Relaxed crystal structures

Ag2InAlTe4 (I-42m), relaxed in HSE06+D3:
{"group": "I-42m", "cell": {"a": 6.154, "c": 12.964}, "sites": [["Al", "2a", 0, 0, 0], ["Ag", "4d", 0, 0.5, 0.25], ["In", "2b", 0, 0, 0.5], ["Te", "8i", 0.237, 0.237, 0.1224]]}

InGa2AlAs4 (I-42m), relaxed in HSE06+D3:
{"group": "I-42m", "cell": {"a": 5.706, "c": 11.434}, "sites": [["Al", "2a", 0, 0, 0], ["Ga", "4d", 0, 0.5, 0.25], ["In", "2b", 0, 0, 0.5], ["As", "8i", 0.2375, 0.2375, 0.1297]]}

InGa3P4 (I-42m), relaxed in HSE06+D3:
{"group": "I-42m", "cell": {"a": 5.508, "c": 11.003}, "sites": [["Ga", "2a", 0, 0, 0], ["Ga", "4d", 0, 0.5, 0.25], ["In", "2b", 0, 0, 0.5], ["P", "8i", 0.2371, 0.2371, 0.1302]]}

In4AsP3 (I-42m), relaxed in HSE06+D3:
{"group": "I-42m", "cell": {"a": 5.876, "c": 11.751}, "sites": [["As", "2a", 0, 0, 0], ["P", "4d", 0, 0.5, 0.25], ["P", "2b", 0, 0, 0.5], ["In", "8i", 0.2554, 0.2554, 0.127]]}

AgBe2InTe4 (I-42m), relaxed in HSE06+D3:
{"group": "I-42m", "cell": {"a": 5.869, "c": 12.241}, "sites": [["Ag", "2a", 0, 0, 0], ["Be", "4d", 0, 0.5, 0.25], ["In", "2b", 0, 0, 0.5], ["Te", "8i", 0.2467, 0.2467, 0.1446]]}
